Relaxed structures from a DFT study of these cases:
- an O vacancy near the interface of amorphous Al2O3 on amorphous InGaZn4O7
- an O vacancy with added 2 H near the interface of amorphous Al2O3 on amorphous InGaZn4O7

They can include metastable forms and reference structures, such as a clean host or a free molecule. Learned potentials proposed many of the starting structures, and made any amorphous part.

A periodic cell (Al52Ga11H2In11O154Zn44, charge +2), relaxed in r2SCAN:
274
Lattice="11 0 0 0 11 0 0 0 25.5228" pbc="T T T"
Zn 2.508 6.475 0.022
O 8.655 7.766 0.216
Al 10.757 4.611 0.409
Zn 0.891 1.454 0.489
Zn 5.097 8.712 0.472
Ga 6.674 0.526 0.591
In 7.659 5.831 0.622
Zn 10.619 7.851 0.625
O 7.06 9.752 0.607
O 3.25 9.066 0.78
O 2.908 1.689 1.245
Zn 3.644 3.662 1.22
O 6.01 7.187 1.351
Zn 8.689 2.286 1.455
O 3.009 5.499 1.521
O 10.513 1.606 1.876
O 7.851 4.007 2.02
O 6.994 1.364 2.173
O 10.879 4.539 2.178
O 0.829 7.627 2.197
In 7.748 8.442 2.176
Zn 4.499 6.543 2.427
In 5.842 3.346 2.47
O 8.608 6.568 2.532
Zn 1.373 5.797 2.63
Zn 2.357 8.899 2.555
Zn 10.677 10.92 2.838
Ga 2.917 0.984 2.981
O 9.526 9.367 3.006
O 1.616 10.656 3.06
Zn 0.352 2.866 3.241
O 4.874 5.072 3.584
O 3.807 7.994 3.592
O 4.416 0.239 3.67
In 8.933 4.875 3.694
Zn 10.541 7.776 3.681
O 6.939 9.607 3.676
O 2.234 2.566 3.755
Zn 6.383 0.684 3.894
O 5.737 2.582 4.442
O 1.942 5.548 4.501
Zn 5.283 8.967 4.478
O 10.202 3.429 4.746
Ga 8.654 10.034 4.653
O 10.287 0.203 4.816
In 3.402 3.967 4.784
O 9.959 6.359 5.039
O 0.959 8.422 4.953
Zn 5.712 5.878 5.081
Zn 2.647 7.379 5.084
Zn 1.038 10.37 5.238
O 7.688 0.434 5.415
O 7.587 5.112 5.362
Zn 4.324 0.661 5.591
O 6.411 7.512 5.682
In 0.37 4.899 5.788
O 8.988 8.684 5.851
Zn 9.446 1.583 5.956
Ga 8.18 6.923 5.978
O 2.484 0.341 6.117
O 4.667 4.639 6.242
O 4.976 9.852 6.171
In 6.514 3.311 6.257
O 1.853 3.633 6.654
In 10.803 8.027 6.719
O 3.341 7.756 6.839
Zn 6.595 10.843 6.922
O 5.403 1.509 7.023
Zn 1.552 1.695 7.007
O 8.248 2.494 7.184
Zn 5.394 8.237 7.308
Zn 2.943 9.68 7.32
O 0.623 6.21 7.466
O 0.88 9.588 7.477
O 10.754 1.528 7.599
O 8.811 6.947 7.786
Zn 4.722 5.102 8.111
Zn 2.428 6.834 8.223
O 6.302 4.046 8.304
O 6.723 9.601 8.399
Zn 4.261 1.219 8.546
Ga 1.996 3.869 8.518
Zn 9.753 2.908 8.554
O 5.621 6.776 8.565
Zn 0.096 10.896 8.639
Zn 7.048 2.336 8.807
O 2.606 2.164 8.905
Zn 7.33 5.658 8.899
Zn 10.265 5.756 8.947
O 3.886 10.336 8.92
O 3.119 5.144 9.182
In 8.336 8.553 9.192
O 0.416 4.023 9.41
O 8.825 4.499 9.357
O 9.554 10.167 9.674
O 5.717 1.395 9.925
O 2.413 7.738 9.865
O 8.611 2.054 10.087
Zn 5.69 10.252 10.066
O 1.188 0.004 10.266
O 10.456 7.168 10.256
O 7.537 7.096 10.447
Zn 5.527 7.309 10.407
In 2.861 9.634 10.663
Ga 8.592 0.379 10.816
In 2.174 1.725 10.969
Ga 1.105 7.274 11.029
Ga 8.444 3.694 11.096
Zn 3.477 5.129 11.214
O 4.775 8.869 11.264
O 7.221 10.313 11.286
Ga 5.445 2.474 11.368
O 6.625 3.907 11.352
Zn 0.419 4.407 11.358
Zn 10.823 10.014 11.389
O 3.755 3.209 11.614
Zn 9.007 6.933 11.715
O 3.493 0.335 11.809
O 9.623 4.948 11.838
O 4.947 6.143 11.941
O 1.704 5.778 12.038
O 1.196 8.818 12.023
O 9.774 0.398 12.216
O 0.738 2.668 12.155
O 9.363 8.609 12.664
Zn 6.478 5.314 12.751
O 8.46 2.644 12.875
Zn 4.729 7.835 12.964
Zn 7.723 9.563 12.987
O 5.653 1.6 13.103
Ga 10.186 1.985 13.113
Al 4.13 0.534 13.408
O 7.996 6.193 13.631
Zn 10.995 8.53 13.627
Zn 9.663 5.263 13.777
Zn 4.285 3.287 13.882
O 3.008 7.514 13.855
Al 1.985 6.072 13.961
Ga 7.097 2.423 14.075
Zn 1.583 2.67 14.098
O 6.317 8.267 14.129
O 2.711 4.436 14.196
O 0.209 6.637 14.221
O 3.219 1.669 14.309
O 6.159 4.061 14.31
O 4.214 9.974 14.312
O 0.202 1.25 14.416
O 10.525 3.71 14.363
O 7.186 10.586 14.587
O 1.209 9.556 14.769
Al 2.845 8.908 14.893
Al 7.588 7.291 14.957
Al 5.763 9.716 15.226
Al 0.349 10.926 15.455
O 7.73 1.86 15.741
Al 8.106 0.159 15.935
O 9.044 7.804 15.858
O 9.699 10.418 15.944
Al 2.985 4.434 16.047
Al 5.873 4.729 16.023
O 4.387 5.726 15.963
O 1.844 6.029 15.977
Al 0.181 6.687 16.041
O 4.559 3.25 16.138
Al 10.723 3.731 16.076
O 1.48 3.22 16.223
O 6.946 6.32 16.299
O 5.28 0.137 16.55
O 10.079 5.385 16.575
O 3.181 8.441 16.564
O 6.32 8.871 16.696
Al 9.741 8.961 16.946
O 1.016 0.329 16.958
O 7.326 4.097 17.006
Al 4.782 1.766 17.054
O 0.33 8.175 17.07
O 9.812 2.773 17.179
Al 3.473 6.528 17.318
Al 1.593 1.852 17.372
Al 8.438 5.4 17.443
Al 7.905 2.473 17.491
O 7.709 10.998 17.696
O 3.058 4.75 17.825
Al 6.427 7.458 17.785
Al 1.915 8.709 17.789
O 3.248 1.542 17.983
Al 6.044 10.227 17.954
O 6.088 2.292 18.214
O 5.023 6.54 18.405
O 2.411 7.227 18.595
O 7.725 6.558 18.675
O 9.444 9.37 18.658
O 0.997 2.794 18.775
O 2.161 10.03 18.916
Al 10.126 3.016 19.016
O 9.159 4.539 19.003
O 8.73 1.874 19.079
Al 2.286 3.978 19.108
O 6.021 8.8 19.085
Al 8.893 0.101 19.211
O 5.03 0.058 19.331
Al 3.28 0.319 19.3
Al 5.642 3.096 19.682
O 3.814 3.283 20.024
O 1.329 5.192 20.02
Al 5.41 6.065 20.038
Al 9.966 8.392 20.024
Al 8.277 5.547 20.131
O 6.455 4.631 20.213
O 0.696 8.403 20.219
O 10.65 0.247 20.256
Al 2.007 7.034 20.289
H 3.775 4.692 20.462
Al 1.137 10.159 20.49
O 7.705 10.864 20.531
O 9.477 6.804 20.562
Al 5.078 8.688 20.576
Al 6.057 0.356 20.839
O 10.559 3.058 20.849
O 3.839 5.65 20.761
O 2.456 0.437 20.902
O 3.36 8.304 20.929
O 5.646 2.042 21.107
O 5.957 7.229 21.252
Al 0.715 4.28 21.367
O 9.293 9.082 21.505
Al 10.721 1.463 21.63
O 5.298 10.011 21.685
Al 4.029 2.652 21.825
O 2.37 3.752 22.081
O 8.204 5.428 22.083
O 1.882 6.645 22.071
Al 9.018 7.363 22.203
Al 8.405 10.48 22.172
O 0.857 10.114 22.434
O 9.254 1.08 22.494
Al 3.371 5.407 22.581
O 4.826 4.087 22.696
Al 3.021 8.094 22.709
Al 2.215 0.364 22.786
O 1.008 1.819 22.854
Al 6.564 4.532 22.865
O 10.902 4.777 22.882
O 6.849 0.317 22.991
O 3.821 1.283 23.008
O 7.785 3.291 23.178
O 4.245 6.873 23.196
Al 5.988 7.267 23.211
O 10.466 7.531 23.226
O 7.681 7.818 23.183
Al 9.165 4.489 23.315
O 3.341 9.771 23.416
Al 5.146 10.469 23.433
Al 7.957 1.594 23.574
Al 0.828 6.415 23.605
Al 10.651 9.32 23.558
Al 1.645 3.413 23.792
O 8.989 9.935 23.854
O 2.264 5.171 24.02
O 5.807 8.872 24.149
H 4.041 3.456 24.18
O 6.478 5.726 24.153
O 2.01 7.821 24.215
Al 7.775 8.893 24.64
O 3.339 3.05 24.738
O 2.065 0.36 24.771
Al 2.157 9.497 24.971
O 5.085 0.401 25.113
Al 3.566 1.279 25.103
O 9.18 4.686 25.073
O 0.627 3.241 25.227
O 0.354 9.449 25.2
O 8.001 1.525 25.29
O 0.391 6.154 25.389

A periodic cell (Al52Ga11H2In11O154Zn44, charge +2), relaxed in r2SCAN:
274
Lattice="11 0 0 0 11 0 0 0 25.5228" pbc="T T T"
Al 10.618 4.592 0.273
O 8.732 7.701 0.344
Zn 5.217 8.633 0.359
Zn 0.981 1.528 0.455
O 7.062 9.651 0.524
Ga 6.706 0.454 0.575
Zn 10.72 7.873 0.676
O 3.426 9.049 0.847
Zn 3.737 3.629 0.964
In 7.758 5.764 1.008
O 2.956 1.663 1.227
O 6.06 7.065 1.29
Zn 8.732 2.209 1.529
O 3.054 5.414 1.5
O 10.582 1.579 1.856
O 10.84 4.5 2.067
O 7.04 1.273 2.169
O 7.922 3.922 2.193
O 0.889 7.593 2.248
In 7.805 8.485 2.188
In 5.844 3.292 2.446
Zn 4.51 6.504 2.402
Zn 1.364 5.717 2.554
Zn 2.446 8.86 2.581
O 8.555 6.595 2.789
Zn 10.764 10.898 2.823
Ga 2.957 0.968 2.962
O 9.587 9.366 2.996
O 1.684 10.61 3.079
Zn 0.393 2.878 3.198
O 4.96 5.045 3.55
O 3.875 7.933 3.617
O 4.445 0.226 3.68
Zn 10.583 7.759 3.733
O 6.976 9.609 3.68
O 2.26 2.536 3.756
In 8.978 4.823 3.846
Zn 6.399 0.667 3.91
O 5.74 2.572 4.434
O 1.984 5.516 4.449
Zn 5.333 8.935 4.496
Ga 8.709 10.049 4.649
In 3.462 3.945 4.731
O 10.33 0.202 4.81
O 10.298 3.403 4.766
O 0.997 8.402 4.997
Zn 5.76 5.869 5.065
O 10.026 6.32 5.104
Zn 2.677 7.343 5.094
Zn 1.074 10.353 5.242
O 7.726 0.433 5.418
O 7.617 5.105 5.458
Zn 4.332 0.637 5.598
O 6.437 7.504 5.699
In 0.464 4.896 5.81
O 9.045 8.66 5.794
Zn 9.489 1.577 5.974
Ga 8.208 6.936 6.009
O 2.501 0.328 6.144
O 4.686 4.647 6.218
O 5.018 9.846 6.171
In 6.516 3.297 6.273
O 1.911 3.631 6.681
In 10.824 8.016 6.765
O 3.365 7.755 6.853
Zn 6.623 10.85 6.925
O 5.414 1.506 7.021
Zn 1.585 1.704 7.021
O 8.264 2.487 7.192
Zn 5.418 8.245 7.322
Zn 2.95 9.672 7.342
O 0.674 6.204 7.503
O 0.894 9.584 7.513
O 10.782 1.547 7.611
O 8.873 7.014 7.807
Zn 4.735 5.121 8.089
O 6.305 4.051 8.311
Zn 2.455 6.858 8.259
O 6.747 9.612 8.406
Ga 2.018 3.886 8.544
Zn 4.278 1.236 8.555
Zn 9.772 2.927 8.565
O 5.644 6.782 8.581
Zn 0.12 10.913 8.656
Zn 7.07 2.353 8.825
O 2.631 2.183 8.936
Zn 7.331 5.665 8.93
O 3.905 10.351 8.922
Zn 10.294 5.779 8.975
O 3.15 5.16 9.195
In 8.357 8.588 9.241
O 0.438 4.033 9.44
O 8.843 4.528 9.359
O 9.582 10.203 9.694
O 5.73 1.422 9.939
O 2.436 7.761 9.902
O 8.63 2.087 10.099
Zn 5.71 10.28 10.069
O 1.202 0.032 10.287
O 10.482 7.198 10.278
Zn 5.539 7.34 10.42
O 7.551 7.112 10.468
In 2.877 9.673 10.674
Ga 8.619 0.415 10.834
In 2.174 1.762 10.992
Ga 8.46 3.729 11.112
Ga 1.121 7.318 11.07
Zn 3.482 5.172 11.22
O 6.635 3.952 11.349
O 4.791 8.907 11.267
O 7.264 10.308 11.264
Ga 5.453 2.516 11.373
Zn 0.44 4.444 11.388
Zn 10.841 10.052 11.427
O 3.768 3.258 11.655
Zn 9.03 6.965 11.735
O 3.51 0.383 11.809
O 9.64 4.984 11.853
O 4.944 6.187 11.956
O 1.719 5.819 12.075
O 1.224 8.862 12.065
O 9.792 0.449 12.239
O 0.761 2.71 12.186
Zn 6.486 5.363 12.749
O 9.408 8.647 12.67
O 8.459 2.68 12.869
Zn 4.697 7.882 12.969
Zn 7.753 9.579 12.982
O 5.671 1.63 13.093
Ga 10.197 2.042 13.142
Al 4.149 0.575 13.406
O 8.004 6.233 13.637
Zn 0.02 8.599 13.679
Zn 9.682 5.322 13.799
Zn 4.251 3.361 13.877
O 3.003 7.559 13.911
Al 1.993 6.113 14.002
Ga 7.086 2.487 14.059
O 6.309 8.285 14.106
Zn 1.602 2.696 14.154
O 3.253 1.698 14.339
O 6.132 4.114 14.306
O 2.675 4.476 14.268
O 0.231 6.69 14.269
O 4.211 9.995 14.278
O 0.227 1.298 14.433
O 10.497 3.735 14.365
O 7.195 10.594 14.564
O 1.209 9.648 14.838
Al 2.837 8.975 14.927
Al 7.558 7.32 14.963
Al 5.762 9.729 15.188
Al 0.347 0.024 15.535
O 7.7 1.907 15.72
Al 8.092 0.213 15.901
O 8.99 7.864 15.865
O 9.683 10.472 15.912
Al 5.826 4.756 16.031
O 4.343 5.751 16.038
O 4.517 3.301 16.122
Al 10.686 3.756 16.081
O 1.848 6.083 16.07
Al 0.189 6.72 16.089
Al 2.947 4.451 16.152
O 1.437 3.283 16.27
O 6.917 6.333 16.294
O 5.292 0.138 16.455
O 10.038 5.426 16.521
O 3.148 8.545 16.605
O 6.267 8.862 16.673
Al 4.724 1.75 16.915
Al 9.714 9.023 16.915
O 7.265 4.122 17.024
O 0.862 0.487 17.084
O 0.292 8.228 17.093
O 9.769 2.806 17.18
Al 8.401 5.431 17.38
Al 3.397 6.553 17.36
Al 1.529 1.994 17.505
Al 7.852 2.505 17.49
O 7.685 0.043 17.666
O 3.217 1.504 17.848
Al 6.396 7.478 17.813
Al 1.88 8.78 17.827
Al 6.029 10.227 17.878
O 3.013 4.758 17.958
O 5.993 2.268 18.131
O 4.961 6.623 18.435
O 7.759 6.619 18.628
O 2.361 7.302 18.615
O 9.446 9.477 18.626
O 0.954 2.945 18.9
O 9.15 4.603 18.925
Al 10.101 3.086 19.037
O 2.132 10.108 18.969
O 8.691 1.935 19.08
O 6.095 8.842 19.091
O 5.004 0.026 19.214
Al 8.882 0.176 19.167
Al 3.278 0.39 19.226
Al 2.265 4.229 19.452
Al 5.292 2.943 19.558
O 3.554 2.969 20.017
O 0.956 5.416 20.013
Al 8.409 5.711 20.027
Al 5.012 5.933 20.025
Al 9.964 8.484 19.959
O 0.675 8.499 20.238
O 10.722 0.338 20.319
O 5.926 4.436 20.278
Al 1.944 7.041 20.304
Al 5.088 8.609 20.534
Al 1.159 10.218 20.538
O 7.761 10.941 20.535
O 3.4 5.572 20.572
O 9.585 6.876 20.562
Al 6.062 0.254 20.664
O 2.668 0.563 20.941
O 5.557 1.889 20.996
O 10.34 3.139 20.964
O 3.377 8.304 20.953
O 5.869 7.077 21.156
Al 0.236 4.614 21.405
O 9.228 9.091 21.454
Al 3.839 2.158 21.602
O 7.992 5.056 21.594
O 5.395 9.95 21.624
Al 10.769 1.557 21.673
H 8.242 2.974 21.969
O 1.828 3.96 21.994
Al 6.38 4.227 22.074
O 1.798 6.767 22.118
Al 9.461 7.48 22.228
Al 8.425 10.48 22.174
Al 3.068 5.335 22.372
O 4.497 3.8 22.509
O 0.95 10.144 22.462
O 9.366 1.002 22.619
O 7.574 2.954 22.686
Al 3.073 8.004 22.744
O 1.15 1.746 22.838
O 10.356 5.457 22.764
Al 2.287 0.282 22.883
Al 5.997 6.95 23.014
O 6.923 0.194 23.072
O 3.949 1.085 23.052
O 4.219 6.645 23.104
O 8.071 7.177 23.276
O 10.709 7.872 23.337
Al 8.447 5.328 23.383
Al 5.211 10.44 23.37
H 4.323 3.566 23.474
O 6.527 5.283 23.535
O 3.486 9.637 23.47
Al 7.991 1.499 23.618
Al 0.781 6.497 23.663
Al 10.764 9.554 23.733
Al 1.681 3.353 23.757
O 8.981 9.796 23.851
O 2.127 5.152 23.977
O 6.076 8.557 23.965
O 2.126 7.778 24.344
O 3.274 2.977 24.622
Al 7.855 8.651 24.622
O 2.166 0.289 24.776
O 5.13 0.296 25.119
Al 3.643 1.285 25.051
O 0.448 3.217 25.052
O 8.928 4.785 25.06
Al 2.305 9.446 25.066
O 7.975 1.594 25.314
O 0.306 6.151 25.393
O 0.476 9.533 25.353
Zn 2.588 6.318 25.488

A periodic cell (Al52Ga11H2In11O154Zn44, charge +2), relaxed in r2SCAN:
274
Lattice="11 0 0 0 11 0 0 0 25.5228" pbc="T T T"
O 8.615 7.708 0.237
Al 10.738 4.599 0.366
Zn 4.999 8.586 0.415
Zn 0.898 1.499 0.482
Ga 6.569 0.413 0.575
In 7.61 5.794 0.632
Zn 10.626 7.841 0.564
O 7.07 9.7 0.605
O 3.212 9.12 0.769
Zn 3.74 3.753 0.858
O 2.829 1.69 1.332
O 5.934 7.175 1.371
Zn 8.689 2.262 1.519
O 3.038 5.511 1.468
O 7.796 3.964 1.82
O 10.473 1.538 1.86
O 6.974 1.358 2.025
O 10.907 4.507 2.11
O 0.783 7.642 2.199
In 7.706 8.386 2.209
In 5.762 3.335 2.453
Zn 1.347 5.783 2.546
Zn 4.467 6.499 2.489
Zn 2.331 8.894 2.532
O 8.361 6.444 2.648
Zn 10.738 10.864 2.861
O 9.51 9.328 3.012
Ga 2.844 1.141 3.094
Zn 0.203 2.914 3.233
O 1.704 10.668 3.164
O 3.796 8.017 3.605
O 6.906 9.688 3.624
O 4.772 4.994 3.663
Zn 10.507 7.71 3.701
O 4.544 1.14 3.787
In 8.511 4.682 3.819
Zn 6.56 0.881 3.911
O 2.022 2.618 3.878
O 6.878 2.959 4.231
O 1.812 5.641 4.487
Zn 5.356 8.894 4.499
Ga 8.645 10.047 4.632
O 10.263 0.221 4.791
O 10.051 3.458 4.753
In 3.173 4.058 4.855
O 0.876 8.438 4.984
O 9.836 6.415 5.075
Zn 2.58 7.457 5.086
Zn 5.625 5.829 5.176
Zn 0.974 10.37 5.312
O 7.698 0.438 5.443
Zn 4.277 0.653 5.638
O 7.512 5.223 5.62
O 6.306 7.526 5.673
In 0.214 4.959 5.765
O 8.89 8.756 5.9
Zn 9.426 1.61 5.959
Ga 8.11 7.002 6.036
O 2.449 0.342 6.141
O 4.973 9.891 6.106
In 6.565 3.317 6.303
O 4.618 4.482 6.258
O 1.739 3.703 6.649
O 3.302 7.795 6.849
In 10.707 8.04 6.756
Zn 6.588 10.844 6.922
O 5.42 1.55 6.97
Zn 1.543 1.74 6.999
O 8.26 2.475 7.257
Zn 5.326 8.281 7.335
Zn 2.854 9.697 7.375
O 0.569 6.227 7.481
O 0.814 9.61 7.474
O 10.753 1.546 7.594
O 8.797 7.044 7.838
Zn 4.713 5.083 8.125
Zn 2.371 6.856 8.226
O 6.294 4.054 8.344
O 6.663 9.613 8.404
Zn 4.279 1.268 8.53
Ga 1.96 3.907 8.518
Zn 9.771 2.925 8.586
O 5.605 6.778 8.555
Zn 0.08 10.932 8.662
O 2.605 2.201 8.867
Zn 7.075 2.365 8.868
Zn 7.324 5.68 8.925
O 3.865 10.382 8.901
Zn 10.257 5.79 9.002
O 3.095 5.179 9.166
In 8.283 8.615 9.264
O 8.822 4.528 9.38
O 0.408 4.027 9.453
O 9.559 10.193 9.696
O 5.717 1.408 9.931
O 2.385 7.779 9.862
O 8.638 2.077 10.124
Zn 5.676 10.292 10.094
O 1.181 0.028 10.283
O 10.473 7.183 10.316
Zn 5.512 7.312 10.405
O 7.527 7.109 10.483
In 2.857 9.664 10.669
Ga 8.614 0.404 10.851
In 2.177 1.754 10.963
Ga 8.462 3.717 11.133
Ga 1.124 7.298 11.081
Zn 3.481 5.143 11.222
O 4.771 8.886 11.251
O 7.263 10.277 11.261
Ga 5.44 2.499 11.379
O 6.634 3.922 11.359
Zn 0.442 4.42 11.407
Zn 10.825 10.011 11.435
O 3.745 3.225 11.568
O 3.522 0.362 11.788
Zn 9.017 6.954 11.755
O 9.647 4.962 11.873
O 4.949 6.163 11.95
O 1.734 5.795 12.068
O 1.232 8.848 12.072
O 0.752 2.674 12.19
O 9.782 0.408 12.257
O 9.427 8.634 12.696
Zn 6.487 5.333 12.758
O 8.477 2.652 12.875
Zn 4.744 7.867 12.971
Zn 7.772 9.577 13
O 5.667 1.615 13.1
Ga 10.202 1.997 13.156
Al 4.148 0.539 13.396
O 8.018 6.215 13.625
Zn 0.049 8.565 13.708
Zn 9.69 5.28 13.819
O 3.034 7.529 13.886
Zn 4.3 3.283 13.96
Al 2.032 6.072 14.008
Ga 7.122 2.432 14.079
O 6.348 8.296 14.118
Zn 1.595 2.663 14.152
O 2.708 4.42 14.241
O 3.227 1.655 14.301
O 6.184 4.07 14.307
O 0.263 6.644 14.272
O 4.253 9.985 14.307
O 10.5 3.702 14.418
O 0.211 1.258 14.463
O 7.22 10.621 14.576
Al 2.885 8.931 14.923
O 1.264 9.622 14.852
Al 7.597 7.302 14.965
Al 5.807 9.739 15.23
Al 0.383 10.982 15.566
O 7.814 1.875 15.723
Al 8.159 0.168 15.927
O 9.065 7.77 15.866
Al 5.905 4.745 16.018
O 4.389 5.69 15.982
O 1.896 6.015 16.047
O 9.729 10.385 15.952
O 4.566 3.233 16.103
Al 10.732 3.703 16.131
Al 2.996 4.402 16.125
Al 0.235 6.664 16.092
O 1.484 3.24 16.293
O 6.902 6.337 16.267
O 5.319 0.134 16.549
O 10.124 5.369 16.615
O 3.231 8.436 16.577
O 6.426 8.912 16.689
Al 4.785 1.759 17.029
O 7.391 4.114 16.964
Al 9.755 8.927 16.956
O 0.895 0.49 17.099
O 0.36 8.178 17.07
O 9.838 2.761 17.282
Al 3.487 6.511 17.322
Al 8.483 5.413 17.448
Al 1.609 1.962 17.544
Al 7.922 2.475 17.487
O 7.772 0.065 17.703
Al 6.432 7.479 17.779
Al 1.956 8.684 17.799
O 3.154 4.687 17.921
O 3.281 1.513 17.957
Al 6.101 10.268 17.959
O 6.117 2.319 18.117
O 5.01 6.605 18.403
O 7.782 6.618 18.593
O 2.399 7.187 18.574
O 9.455 9.344 18.669
O 2.24 10.027 18.878
O 1.103 2.915 18.961
Al 10.148 3.066 19.091
O 9.126 4.557 19.052
O 6.012 8.84 19.06
Al 8.971 0.084 19.207
O 8.7 1.894 19.195
Al 3.329 0.36 19.322
O 5.101 0.151 19.382
Al 2.511 4.174 19.424
Al 5.714 3.069 19.632
O 6.415 4.672 20.045
O 1.146 5.266 20.036
Al 5.165 5.935 20.011
Al 8.143 5.594 20.084
Al 9.975 8.39 20.056
O 10.668 0.222 20.227
O 4.014 2.928 20.155
O 0.702 8.381 20.163
Al 2.004 6.965 20.268
H 7.527 2.016 20.361
Al 1.175 10.119 20.429
Al 5.051 8.6 20.517
O 7.798 10.669 20.513
O 3.561 5.526 20.567
O 9.342 6.852 20.578
O 6.605 2.036 20.805
Al 6.168 0.249 20.854
O 2.417 0.386 20.869
O 10.473 3.027 20.928
O 3.33 8.293 20.892
O 5.864 7.106 21.188
Al 0.606 4.293 21.353
Al 10.768 1.412 21.62
O 5.355 9.889 21.649
O 9.489 9.083 21.651
Al 3.865 2.755 21.935
O 2.293 3.743 22.008
O 8.122 5.395 22.098
O 1.831 6.68 22.071
Al 9.002 7.309 22.238
Al 8.425 10.402 22.179
Al 3.327 5.404 22.445
O 0.888 10.068 22.414
O 9.249 1.037 22.454
O 4.861 4.141 22.524
Al 2.271 0.319 22.729
O 4.01 1.167 22.714
Al 2.965 8.088 22.663
O 1.067 1.758 22.822
O 10.829 4.838 22.849
O 6.808 0.319 22.871
Al 6.521 4.583 22.918
O 4.197 6.861 23.128
Al 5.924 7.293 23.138
O 7.621 7.893 23.083
O 7.71 3.312 23.325
Al 9.137 4.499 23.316
O 10.407 7.469 23.305
Al 5.064 10.496 23.34
Al 7.891 1.612 23.39
O 3.328 9.76 23.366
Al 10.62 9.281 23.459
Al 0.81 6.376 23.596
Al 1.719 3.345 23.823
O 8.937 9.945 23.926
O 2.255 5.138 23.954
O 5.763 8.876 24.146
O 6.435 5.806 24.166
O 2.005 7.818 24.214
O 3.266 2.888 24.62
Al 7.719 8.822 24.645
O 2.101 0.343 24.748
Al 2.117 9.5 24.936
H 8.716 0.347 24.973
O 9.166 4.74 25.049
O 5.058 0.439 25.055
O 8.18 1.181 25.132
O 0.523 3.208 25.135
O 0.308 9.452 25.133
Al 3.516 1.285 25.258
O 0.425 6.135 25.394
Zn 2.554 6.439 25.461
